Relaxed structures from a DFT study of a Ga vacancy near the interface of Al2O3 on GaN(0001)

They can include metastable forms and reference structures, such as a clean host or a free molecule. Learned potentials proposed many of the starting structures, and made any amorphous part.

A periodic cell (Al52Ga74H4N75O79, charge +1), relaxed in HSE06:
284
Lattice="11.4785 0 0 -0.4415 11.47 0 -0.3313 -0.3754 23.6772" pbc="T T T"
N 0.795 10.119 0.042
N 8.719 2.495 0.122
N 2.501 3.986 0.07
N 10.926 4.804 0.116
N 7.01 8.648 0.128
N 0.312 1.714 0.206
N 4.618 6.219 0.156
N 3.903 9.367 0.194
N 6.526 0.187 0.257
N 1.661 7.085 0.281
N 10.054 7.873 0.302
N 9.171 10.919 0.288
N 7.68 5.695 0.353
Ga 5.121 1.458 0.682
Ga 2.143 2.198 0.706
Ga 2.557 10.627 0.746
Ga 10.467 3.023 0.798
Ga 7.243 3.495 0.804
Ga 4.287 4.499 0.763
Ga 1.261 5.252 0.793
N 6.933 6.396 0.827
Ga 3.52 7.56 0.823
Ga 0.372 8.41 0.845
Ga 5.688 9.783 0.824
Ga 10.967 11.359 0.809
Ga 8.294 0.706 0.859
Ga 9.865 6.126 0.949
Ga 8.649 9.108 0.896
N 5.186 1.444 2.674
N 2.112 2.216 2.679
N 10.491 2.993 2.736
N 7.379 3.778 2.708
N 4.32 4.513 2.736
N 1.209 5.275 2.74
N 2.545 10.627 2.713
N 8.283 0.718 2.784
N 9.576 6.042 2.806
N 3.476 7.561 2.774
N 0.359 8.34 2.78
N 8.706 9.085 2.825
N 5.661 9.823 2.775
N 10.949 11.383 2.751
Ga 6.508 0.172 3.375
Ga 3.426 0.941 3.354
Ga 0.354 1.706 3.372
Ga 8.727 2.504 3.408
Ga 5.61 3.216 3.372
Ga 2.546 3.995 3.373
Ga 10.939 4.752 3.434
Ga 7.737 5.606 3.413
Ga 4.825 6.294 3.381
Ga 1.693 7.05 3.401
Ga 10.065 7.848 3.439
Ga 6.947 8.525 3.439
Ga 3.874 9.36 3.382
Ga 0.801 10.127 3.415
Ga 9.171 10.895 3.413
N 6.519 0.183 5.32
N 3.423 0.942 5.308
N 0.345 1.701 5.322
N 8.739 2.479 5.343
N 5.643 3.226 5.312
N 2.539 3.991 5.325
N 7.847 5.526 5.345
N 4.768 6.295 5.333
N 1.668 7.047 5.345
N 3.867 9.363 5.331
N 10.943 4.757 5.363
N 10.067 7.818 5.366
N 6.969 8.588 5.375
N 0.785 10.113 5.352
N 9.184 10.887 5.353
Ga 4.313 4.504 5.941
Ga 11.392 -0.079 6.002
Ga 8.286 0.683 5.975
Ga 5.186 1.444 5.96
Ga 2.104 2.206 5.981
Ga 10.511 2.966 5.999
Ga 7.404 3.741 5.974
Ga 1.231 5.269 6.005
Ga 9.614 6.033 5.991
Ga 6.528 6.803 5.993
Ga 3.435 7.575 5.962
Ga 0.356 8.329 6.003
Ga 8.747 9.103 5.998
Ga 5.631 9.875 5.973
Ga 2.546 10.634 5.984
N 8.295 0.672 7.92
N 5.178 1.45 7.899
N 2.098 2.202 7.935
N 10.522 2.955 7.947
N 7.415 3.743 7.912
N 4.315 4.514 7.877
N 9.61 6.025 7.929
N 6.543 6.818 7.921
N 3.43 7.576 7.906
N 0.352 8.315 7.948
N 8.768 9.096 7.938
N 5.635 9.884 7.913
N 2.535 10.63 7.926
N -0.073 -0.093 7.951
N 1.221 5.263 7.966
Ga 8.74 2.455 8.545
Ga 5.634 3.234 8.51
Ga 2.574 3.978 8.546
Ga 4.768 6.302 8.502
Ga 6.98 8.623 8.531
Ga 3.866 9.367 8.546
Ga 6.515 0.204 8.563
Ga 3.424 0.931 8.584
Ga 0.353 1.669 8.632
Ga 10.909 4.751 8.587
Ga 7.846 5.531 8.572
Ga 1.683 7.06 8.583
Ga 10.071 7.793 8.594
Ga 0.793 10.087 8.619
Ga 9.198 10.885 8.589
N 5.633 3.253 10.43
N 4.785 6.32 10.419
N 6.494 0.25 10.506
N 3.4 0.924 10.532
N 8.747 2.459 10.473
N 2.606 3.974 10.501
N 7.818 5.535 10.525
N 10.075 7.757 10.541
N 6.994 8.67 10.457
N 3.859 9.378 10.481
N 9.222 10.89 10.532
N 0.349 1.634 10.62
N 10.883 4.747 10.555
N 1.706 7.031 10.56
N 0.806 10.02 10.579
Ga 7.395 3.719 11.043
Ga 1.233 5.217 10.997
Ga 10.482 2.929 11.136
Ga 4.381 4.556 11.07
Ga 6.516 6.872 11.075
Ga 3.497 7.591 11.086
Ga 8.779 9.113 11.095
Ga 5.636 9.925 11.066
Ga 8.287 0.679 11.171
Ga 5.148 1.517 11.159
Ga 2.126 2.211 11.191
Ga 2.542 10.613 11.205
Ga 9.541 6.024 11.269
Ga 0.346 8.237 11.251
Ga -0.504 11.271 11.3
H 8.335 0.659 12.711
O 1.128 5.023 12.825
O 6.594 7.39 12.837
O 4.785 1.915 12.932
O 7.317 3.349 12.855
O 4.786 4.772 12.914
O 3.902 7.514 12.884
O 9.087 8.967 12.921
O 5.338 10.002 12.879
O 1.832 2.441 13.028
O 10.407 2.995 13.068
O 9.045 6.144 13.124
O -0.238 10.707 13.097
O 2.562 10.826 13.087
O 0.242 7.848 13.154
Al 5.605 3.282 13.72
Al 8.153 7.677 13.658
Al 0.522 3.587 13.771
Al 5.308 8.394 13.805
Al 8.731 2.88 13.858
Al 4.059 6.077 13.902
Al 0.867 6.376 13.919
Al 4.166 10.897 13.938
Al 10.583 9.196 14.064
Al 1.143 11.117 14.305
Al 2.845 2.365 14.493
O 2.457 6.195 14.743
O 8.679 1.326 14.759
O -0.264 5.224 14.795
O 6.981 8.625 14.848
Al 9.364 5.737 14.889
O 5.548 0.461 15.008
O 4.113 3.555 14.957
O 4.263 9.424 14.975
O 8.971 4.026 15.129
O 5.096 6.866 15.064
O 9.664 7.629 15.088
O 3.062 0.723 15.206
O 0.447 0.768 15.193
O 6.664 2.95 15.189
O 0.726 9.605 15.228
O 9.465 10.246 15.218
O 1.366 3.136 15.344
Al 10.171 0.499 15.369
Al 7.039 1.161 15.58
O 7.55 5.952 15.662
Al 7.981 9.641 15.928
Al 6.518 7.33 16.118
Al 7.465 4.213 16.216
Al 4.517 0.83 16.488
Al 2.454 6.5 16.486
O 7.269 11.088 16.548
Al 0.645 1.981 16.632
Al -0.097 5.065 16.584
Al 4.294 3.938 16.665
Al 4.095 9.162 16.663
O 10.356 1.45 16.84
O 9.781 5.817 16.898
O 0.77 6.525 16.851
O 2.617 8.216 16.852
Al 0.994 9.068 16.877
Al 9.638 7.612 16.99
O 7.992 8.279 17.071
O 6.159 1.429 17.198
O 5.887 4.495 17.247
O 3.813 2.351 17.266
O 3.208 5.187 17.393
O 5.354 8.066 17.358
O 10.781 8.898 17.427
O 0.029 3.58 17.506
O 3.985 10.754 17.468
O 8.518 3.807 17.706
Al 9.545 2.44 18.009
Al 7.145 0.342 18.065
O 1.527 1.417 18.144
O 1.545 9.847 18.476
Al 9.105 5.357 18.563
O 8.488 1.176 18.748
Al 3.245 2.303 18.931
Al 5.823 4.637 19.014
O 9.691 7.172 18.951
Al 5.083 7.686 19.073
Al 10.302 9.355 19.084
Al 1.545 -0.024 19.213
O 5.92 10.76 19.243
O -0.626 11.06 19.308
Al 0.299 3.477 19.376
O 2.123 3.676 19.37
Al 2.93 5.317 19.378
O 4.655 6.008 19.351
O 3.744 8.808 19.432
O 8.703 10.121 19.361
Al 4.099 10.645 19.365
O 10.534 2.221 19.501
O 10.669 4.945 19.47
O 7.483 5.238 19.478
O 1.654 6.635 19.459
O 3.397 0.602 19.605
O 4.804 3.307 19.644
Al 9.85 0.515 19.689
Al 1.934 8.441 19.652
Al -0.22 6.671 19.801
Al 7.134 9.651 19.856
O 6.518 8.058 19.959
O 0.086 8.505 20.071
O 1.58 -0.277 21.138
Al 7.592 5.173 21.23
O 6.709 2.107 21.33
O 0.518 3.653 21.321
O 3.105 5.114 21.269
O 3.971 10.618 21.327
O 9.299 0.657 21.426
Al 5.228 2.979 21.504
O 10.755 6.339 21.549
O 2.022 8.653 21.47
O 3.423 2.295 21.553
O 8.874 3.942 21.6
O 5.888 4.802 21.6
O 7.264 9.747 21.612
Al 3.17 0.46 21.669
O 4.823 7.639 21.741
Al 2.24 3.656 21.849
O 7.999 6.824 21.782
O 10.021 9.26 21.768
Al 0.472 9.6 21.77
Al 8.306 2.154 21.901
Al 10.579 4.556 21.883
Al 6.615 8.066 21.953
Al 3.657 8.995 22.014
Al 4.497 5.899 22.053
Al 8.757 10.485 22.146
Al 9.606 7.531 22.15
H 6.229 -0.244 22.915
H -0.039 1.317 22.865
H 1.362 6.747 22.941
N 3.073 0.517 23.652
N 5.233 2.865 23.67

A periodic cell (Al52Ga74H4N75O79, net moment 3 μB), relaxed in HSE06:
284
Lattice="11.4785 0 0 -0.4415 11.47 0 -0.3313 -0.3754 23.6772" pbc="T T T"
N 0.783 10.094 0.038
N 8.744 2.445 0.114
N 2.523 3.996 0.084
N 10.972 4.78 0.125
N 7.003 8.787 0.076
N 6.524 0.197 0.243
N 0.331 1.69 0.197
N 4.678 6.261 0.207
N 3.887 9.373 0.193
N 1.663 7.078 0.272
N 10.037 7.838 0.292
N 9.157 10.895 0.28
Ga 5.138 1.504 0.677
Ga 2.152 2.203 0.702
Ga 7.325 3.707 0.671
Ga 2.532 10.633 0.743
Ga 10.474 3.01 0.771
Ga 4.318 4.513 0.762
Ga 1.244 5.249 0.799
Ga 9.62 6.019 0.807
Ga 3.499 7.562 0.826
Ga 0.34 8.366 0.837
Ga 5.612 9.87 0.848
Ga 10.965 11.348 0.797
Ga 8.294 0.727 0.851
Ga 8.717 9.098 0.907
N 5.172 1.457 2.67
N 2.1 2.207 2.677
N 10.493 2.981 2.724
N 7.384 3.735 2.664
N 4.289 4.489 2.733
N 1.22 5.271 2.747
N 9.607 6.025 2.747
N 2.528 10.633 2.712
N 10.945 11.384 2.741
N 8.278 0.698 2.78
N 3.409 7.584 2.773
N 0.334 8.343 2.774
N 8.718 9.105 2.818
N 5.627 9.877 2.774
N 6.51 6.812 2.988
Ga 3.419 0.946 3.346
Ga 5.625 3.229 3.339
Ga 6.494 0.209 3.374
Ga 0.346 1.706 3.361
Ga 8.72 2.49 3.367
Ga 2.534 3.978 3.365
Ga 10.941 4.754 3.387
Ga 7.857 5.48 3.352
Ga 4.697 6.272 3.353
Ga 1.653 7.055 3.397
Ga 10.049 7.812 3.403
Ga 6.952 8.64 3.428
Ga 3.848 9.366 3.385
Ga 0.785 10.122 3.406
Ga 9.177 10.903 3.406
N 6.508 0.193 5.322
N 3.414 0.944 5.307
N 0.338 1.699 5.32
N 8.73 2.478 5.324
N 5.636 3.232 5.298
N 2.527 3.988 5.326
N 10.933 4.756 5.34
N 7.843 5.52 5.311
N 4.739 6.296 5.321
N 1.649 7.049 5.347
N 10.051 7.814 5.348
N 3.856 9.367 5.334
N 0.774 10.113 5.35
N 6.959 8.609 5.366
N 9.177 10.89 5.351
Ga 4.303 4.504 5.93
Ga 6.517 6.803 5.943
Ga 11.384 -0.075 5.998
Ga 8.28 0.69 5.965
Ga 5.175 1.457 5.953
Ga 2.094 2.207 5.978
Ga 10.5 2.969 5.979
Ga 7.397 3.742 5.955
Ga 1.215 5.266 5.991
Ga 9.604 6.029 5.971
Ga 3.417 7.576 5.958
Ga 0.336 8.328 5.993
Ga 8.742 9.103 5.987
Ga 5.619 9.885 5.971
Ga 2.533 10.639 5.98
N 8.287 0.676 7.916
N 5.167 1.456 7.898
N 2.088 2.205 7.938
N 10.512 2.957 7.939
N 7.407 3.746 7.902
N 4.305 4.516 7.873
N 9.6 6.026 7.918
N 6.534 6.819 7.89
N 3.418 7.579 7.906
N 0.34 8.318 7.945
N 8.759 9.097 7.931
N 5.624 9.889 7.913
N 2.524 10.635 7.927
N -0.082 -0.09 7.952
N 1.209 5.265 7.962
Ga 8.731 2.46 8.539
Ga 5.627 3.24 8.505
Ga 2.563 3.984 8.544
Ga 4.762 6.305 8.488
Ga 6.97 8.621 8.516
Ga 3.855 9.37 8.543
Ga 6.505 0.21 8.557
Ga 3.415 0.937 8.585
Ga 0.342 1.675 8.631
Ga 10.898 4.752 8.58
Ga 7.835 5.535 8.557
Ga 1.669 7.06 8.578
Ga 10.06 7.793 8.588
Ga 0.783 10.089 8.616
Ga 9.188 10.887 8.582
N 5.626 3.26 10.43
N 4.779 6.324 10.411
N 6.984 8.673 10.446
N 6.484 0.254 10.501
N 3.393 0.931 10.538
N 8.737 2.463 10.473
N 2.595 3.981 10.504
N 7.809 5.539 10.518
N 10.066 7.757 10.54
N 3.848 9.381 10.48
N 9.213 10.892 10.528
N 0.34 1.64 10.626
N 10.871 4.749 10.553
N 1.694 7.033 10.56
N 0.798 10.022 10.579
Ga 7.387 3.725 11.048
Ga 1.219 5.221 11.004
Ga 10.47 2.934 11.144
Ga 4.372 4.561 11.071
Ga 6.508 6.877 11.069
Ga 3.487 7.592 11.082
Ga 8.769 9.114 11.092
Ga 5.627 9.929 11.061
Ga 8.277 0.681 11.168
Ga 5.144 1.525 11.163
Ga 2.118 2.219 11.202
Ga 2.534 10.618 11.208
Ga 9.53 6.025 11.271
Ga 0.336 8.24 11.254
Ga -0.513 11.274 11.298
H 8.316 0.648 12.708
O 1.094 5.032 12.834
O 6.59 7.397 12.831
O 4.801 1.927 12.938
O 7.312 3.373 12.868
O 4.759 4.773 12.92
O 3.891 7.514 12.88
O 9.08 8.965 12.919
O 5.33 10.004 12.875
O 1.839 2.462 13.04
O 10.392 3.006 13.078
O 9.035 6.14 13.132
O -0.243 10.706 13.092
O 2.556 10.837 13.091
O 0.229 7.852 13.161
Al 5.6 3.298 13.744
Al 8.147 7.677 13.662
Al 0.509 3.591 13.788
Al 5.3 8.393 13.803
Al 8.717 2.902 13.883
Al 4.037 6.08 13.909
Al 0.841 6.378 13.939
Al 4.163 10.904 13.94
Al 10.575 9.202 14.068
Al 1.133 11.13 14.307
Al 2.838 2.393 14.526
O 8.662 1.329 14.748
O 2.437 6.2 14.75
O -0.284 5.233 14.825
O 6.974 8.627 14.849
Al 9.342 5.74 14.911
O 5.538 0.47 15.013
O 4.127 3.568 14.999
O 4.255 9.427 14.969
O 5.09 6.87 15.051
O 9.647 7.626 15.1
O 3.051 0.74 15.215
O 0.424 0.779 15.172
O 6.667 2.971 15.214
O 8.973 4.025 15.171
O 0.712 9.619 15.234
O 9.451 10.247 15.213
Al 10.152 0.502 15.365
O 1.356 3.139 15.353
Al 7.031 1.17 15.586
O 7.531 5.946 15.662
Al 7.972 9.64 15.936
Al 6.507 7.328 16.117
Al 7.467 4.219 16.281
Al 4.508 0.839 16.5
Al 2.433 6.488 16.501
Al 0.631 1.969 16.634
Al -0.148 5.067 16.628
O 7.267 11.094 16.552
Al 4.343 3.949 16.725
Al 4.074 9.162 16.657
O 10.335 1.441 16.834
O 2.596 8.214 16.838
O 9.74 5.825 16.95
O 0.755 6.506 16.88
Al 0.979 9.079 16.887
Al 9.62 7.608 17.018
O 7.975 8.277 17.077
O 6.16 1.434 17.201
O 3.822 2.357 17.293
O 5.335 8.065 17.34
O 5.927 4.503 17.356
O 3.23 5.204 17.397
O 10.77 8.894 17.436
O -0.001 3.554 17.501
O 3.981 10.753 17.462
O 8.521 3.816 17.76
Al 9.576 2.457 18.023
Al 7.158 0.364 18.072
O 1.505 1.385 18.116
O 1.552 9.843 18.474
Al 9.08 5.351 18.677
O 8.506 1.184 18.753
Al 3.317 2.323 18.986
O 9.698 7.209 18.996
Al 5.065 7.677 19.05
Al 10.279 9.304 19.115
Al 1.536 -0.027 19.203
Al 5.888 4.642 19.179
O 5.913 10.794 19.247
O 2.147 3.677 19.343
O -0.627 11.016 19.317
Al 0.326 3.468 19.379
O 10.723 4.959 19.431
Al 2.946 5.319 19.392
O 4.66 6.01 19.371
O 3.746 8.812 19.423
O 8.688 10.115 19.358
Al 4.093 10.649 19.36
O 10.578 2.194 19.497
O 1.678 6.639 19.464
O 3.395 0.599 19.601
Al 9.868 0.502 19.68
O 4.82 3.276 19.672
O 7.544 5.195 19.679
Al 1.942 8.442 19.655
Al -0.196 6.661 19.816
O 6.493 8.092 19.924
Al 7.116 9.683 19.857
O 0.11 8.495 20.084
O 1.582 -0.286 21.137
O 0.558 3.637 21.304
O 3.094 5.125 21.296
O 3.975 10.616 21.326
O 9.317 0.619 21.41
O 6.736 2.111 21.359
O 3.412 2.283 21.545
O 9.002 3.82 21.532
O 5.821 4.787 21.538
O 2.035 8.65 21.472
Al 5.242 2.965 21.559
Al 7.622 5.099 21.574
O 10.759 6.307 21.552
O 7.245 9.738 21.625
Al 3.164 0.455 21.675
O 7.997 6.898 21.741
O 4.828 7.635 21.749
O 10.022 9.248 21.746
Al 6.611 8.037 21.844
Al 0.475 9.589 21.765
Al 8.352 2.126 21.9
Al 2.256 3.654 21.874
Al 10.622 4.508 21.916
Al 3.662 8.995 22.015
Al 4.5 5.889 22.089
Al 9.609 7.515 22.14
Al 8.762 10.465 22.135
H 6.221 -0.22 22.902
H -0.019 1.296 22.855
H 1.349 6.729 22.932
N 7.752 4.919 23.567
N 3.082 0.516 23.655
N 5.245 2.875 23.659

A periodic cell (Al52Ga74H4N75O79, net moment 1 μB), relaxed in HSE06:
284
Lattice="11.4785 0 0 -0.4415 11.47 0 -0.3313 -0.3754 23.6772" pbc="T T T"
N 0.782 10.095 0.039
N 8.743 2.446 0.113
N 2.52 3.993 0.083
N 10.971 4.78 0.124
N 7.006 8.794 0.074
N 6.523 0.198 0.244
N 0.33 1.69 0.197
N 4.68 6.261 0.208
N 3.886 9.372 0.193
N 1.66 7.078 0.272
N 10.036 7.838 0.292
N 9.157 10.896 0.279
Ga 5.136 1.505 0.676
Ga 2.152 2.202 0.701
Ga 7.323 3.707 0.671
Ga 2.532 10.631 0.742
Ga 10.474 3.011 0.771
Ga 4.316 4.518 0.758
Ga 1.245 5.249 0.798
Ga 9.622 6.019 0.807
Ga 3.501 7.555 0.821
Ga 0.34 8.366 0.837
Ga 5.61 9.872 0.848
Ga 10.966 11.348 0.797
Ga 8.294 0.728 0.851
Ga 8.72 9.101 0.908
N 5.172 1.457 2.67
N 2.1 2.207 2.677
N 10.492 2.981 2.724
N 7.384 3.737 2.664
N 4.289 4.488 2.732
N 1.22 5.272 2.747
N 9.608 6.025 2.747
N 2.528 10.633 2.712
N 10.945 11.385 2.741
N 8.278 0.698 2.78
N 3.409 7.584 2.771
N 0.333 8.343 2.774
N 8.718 9.106 2.818
N 5.628 9.877 2.774
N 6.514 6.814 3
Ga 3.419 0.946 3.346
Ga 5.624 3.23 3.338
Ga 4.695 6.272 3.35
Ga 6.493 0.211 3.374
Ga 0.346 1.706 3.362
Ga 8.72 2.49 3.368
Ga 2.534 3.978 3.365
Ga 10.942 4.754 3.387
Ga 7.861 5.477 3.357
Ga 1.654 7.056 3.396
Ga 10.049 7.812 3.404
Ga 6.954 8.645 3.433
Ga 3.847 9.365 3.384
Ga 0.785 10.122 3.406
Ga 9.178 10.904 3.407
N 6.509 0.193 5.322
N 3.414 0.944 5.307
N 0.338 1.7 5.32
N 8.731 2.478 5.324
N 5.636 3.233 5.298
N 2.527 3.989 5.326
N 10.933 4.757 5.34
N 7.844 5.52 5.313
N 4.741 6.297 5.319
N 1.65 7.05 5.347
N 10.051 7.815 5.348
N 3.856 9.367 5.334
N 0.774 10.114 5.35
N 6.96 8.61 5.369
N 9.178 10.891 5.351
Ga 4.303 4.505 5.929
Ga 6.517 6.803 5.945
Ga 11.384 -0.075 5.998
Ga 8.28 0.69 5.966
Ga 5.175 1.457 5.953
Ga 2.094 2.208 5.978
Ga 10.5 2.97 5.979
Ga 7.397 3.741 5.956
Ga 1.216 5.267 5.991
Ga 9.605 6.03 5.973
Ga 3.418 7.576 5.957
Ga 0.336 8.329 5.993
Ga 8.743 9.104 5.988
Ga 5.619 9.886 5.972
Ga 2.533 10.639 5.98
N 8.287 0.676 7.917
N 5.167 1.457 7.898
N 2.088 2.205 7.938
N 10.512 2.958 7.939
N 7.407 3.746 7.903
N 4.306 4.516 7.872
N 9.601 6.026 7.919
N 6.534 6.82 7.891
N 3.418 7.58 7.905
N 0.34 8.318 7.944
N 8.76 9.098 7.932
N 5.624 9.89 7.914
N 2.525 10.635 7.927
N -0.082 -0.089 7.952
N 1.209 5.265 7.961
Ga 8.732 2.46 8.54
Ga 5.627 3.241 8.506
Ga 2.564 3.984 8.544
Ga 4.762 6.305 8.488
Ga 6.97 8.622 8.516
Ga 3.855 9.37 8.543
Ga 6.505 0.211 8.558
Ga 3.415 0.937 8.585
Ga 0.342 1.675 8.631
Ga 10.898 4.753 8.581
Ga 7.835 5.535 8.557
Ga 1.669 7.061 8.578
Ga 10.06 7.793 8.589
Ga 0.783 10.089 8.616
Ga 9.188 10.887 8.583
N 5.626 3.26 10.43
N 4.779 6.324 10.411
N 6.984 8.674 10.446
N 6.483 0.255 10.502
N 3.393 0.931 10.537
N 8.737 2.463 10.474
N 2.595 3.981 10.503
N 7.809 5.539 10.518
N 10.066 7.758 10.54
N 3.848 9.381 10.48
N 9.213 10.892 10.528
N 0.34 1.64 10.626
N 10.871 4.749 10.553
N 1.694 7.033 10.56
N 0.798 10.022 10.578
Ga 7.387 3.725 11.048
Ga 1.219 5.221 11.004
Ga 10.47 2.934 11.144
Ga 4.372 4.561 11.072
Ga 6.508 6.877 11.069
Ga 3.487 7.592 11.082
Ga 8.769 9.114 11.092
Ga 5.627 9.929 11.061
Ga 8.277 0.681 11.169
Ga 5.143 1.526 11.164
Ga 2.118 2.219 11.2
Ga 2.534 10.618 11.207
Ga 9.53 6.026 11.272
Ga 0.335 8.24 11.254
Ga -0.513 11.273 11.298
H 8.317 0.647 12.708
O 1.095 5.031 12.833
O 6.589 7.397 12.831
O 4.796 1.929 12.938
O 7.312 3.371 12.867
O 4.76 4.774 12.92
O 3.891 7.514 12.88
O 9.08 8.964 12.919
O 5.329 10.005 12.875
O 1.839 2.46 13.038
O 10.393 3.006 13.078
O 9.035 6.139 13.131
O -0.244 10.705 13.092
O 2.555 10.836 13.09
O 0.228 7.851 13.16
Al 5.601 3.299 13.743
Al 8.147 7.677 13.662
Al 0.511 3.589 13.787
Al 5.3 8.394 13.803
Al 8.718 2.901 13.883
Al 4.037 6.081 13.909
Al 0.841 6.377 13.938
Al 4.161 10.904 13.941
Al 10.574 9.201 14.068
Al 1.133 11.128 14.307
Al 2.843 2.39 14.521
O 8.662 1.329 14.748
O 2.437 6.2 14.749
O -0.284 5.232 14.825
O 6.974 8.627 14.848
Al 9.343 5.74 14.91
O 5.54 0.47 15.012
O 4.128 3.567 14.998
O 4.254 9.427 14.969
O 5.09 6.871 15.051
O 9.647 7.626 15.099
O 3.054 0.737 15.212
O 0.426 0.778 15.172
O 6.667 2.97 15.212
O 8.973 4.025 15.17
O 0.711 9.617 15.233
O 9.451 10.246 15.212
Al 10.153 0.501 15.364
O 1.36 3.137 15.351
Al 7.031 1.17 15.586
O 7.531 5.946 15.66
Al 7.972 9.64 15.935
Al 6.507 7.328 16.116
Al 7.467 4.219 16.28
Al 4.509 0.839 16.5
Al 2.433 6.488 16.499
Al 0.633 1.969 16.632
Al -0.147 5.069 16.627
O 7.267 11.093 16.552
Al 4.342 3.948 16.723
Al 4.074 9.163 16.657
O 10.336 1.443 16.832
O 2.597 8.213 16.838
O 9.74 5.825 16.948
O 0.754 6.51 16.877
Al 0.979 9.075 16.886
Al 9.619 7.608 17.017
O 7.974 8.277 17.076
O 6.16 1.434 17.2
O 3.822 2.356 17.292
O 5.335 8.066 17.34
O 5.926 4.502 17.354
O 3.229 5.203 17.394
O 10.769 8.894 17.435
O 0.002 3.555 17.499
O 3.982 10.753 17.461
O 8.521 3.816 17.758
Al 9.576 2.457 18.021
Al 7.157 0.364 18.071
O 1.506 1.384 18.114
O 1.55 9.841 18.472
Al 9.08 5.351 18.676
O 8.506 1.183 18.752
Al 3.317 2.323 18.984
O 9.697 7.207 18.995
Al 5.065 7.677 19.049
Al 10.279 9.306 19.114
Al 1.537 -0.028 19.201
Al 5.887 4.642 19.177
O 5.913 10.794 19.247
O 2.148 3.676 19.341
O -0.627 11.017 19.316
Al 0.326 3.468 19.377
O 10.723 4.959 19.429
Al 2.946 5.319 19.392
O 4.66 6.01 19.366
O 3.745 8.812 19.422
O 8.688 10.115 19.358
Al 4.093 10.649 19.36
O 10.577 2.195 19.495
O 1.677 6.639 19.462
O 3.394 0.598 19.6
Al 9.869 0.503 19.679
O 4.821 3.275 19.671
O 7.544 5.195 19.678
Al 1.941 8.442 19.654
Al -0.197 6.661 19.815
O 6.493 8.092 19.923
Al 7.116 9.683 19.855
O 0.108 8.494 20.083
O 1.582 -0.287 21.136
O 0.558 3.638 21.302
O 3.094 5.124 21.292
O 3.974 10.615 21.326
O 9.317 0.619 21.409
O 6.735 2.111 21.359
O 3.412 2.283 21.544
O 9.001 3.82 21.53
O 5.82 4.787 21.537
O 2.035 8.649 21.472
Al 5.241 2.965 21.558
Al 7.621 5.098 21.572
O 10.756 6.306 21.551
O 7.245 9.738 21.625
Al 3.164 0.454 21.675
O 7.995 6.897 21.743
O 4.828 7.635 21.748
O 10.021 9.248 21.747
Al 6.61 8.036 21.84
Al 0.475 9.589 21.765
Al 8.352 2.127 21.899
Al 2.256 3.654 21.873
Al 10.621 4.507 21.916
Al 3.661 8.993 22.015
Al 4.498 5.888 22.094
Al 9.607 7.515 22.139
Al 8.762 10.466 22.134
H 6.22 -0.219 22.902
H -0.02 1.296 22.855
H 1.348 6.729 22.932
N 7.755 4.916 23.566
N 3.082 0.515 23.655
N 5.244 2.875 23.659
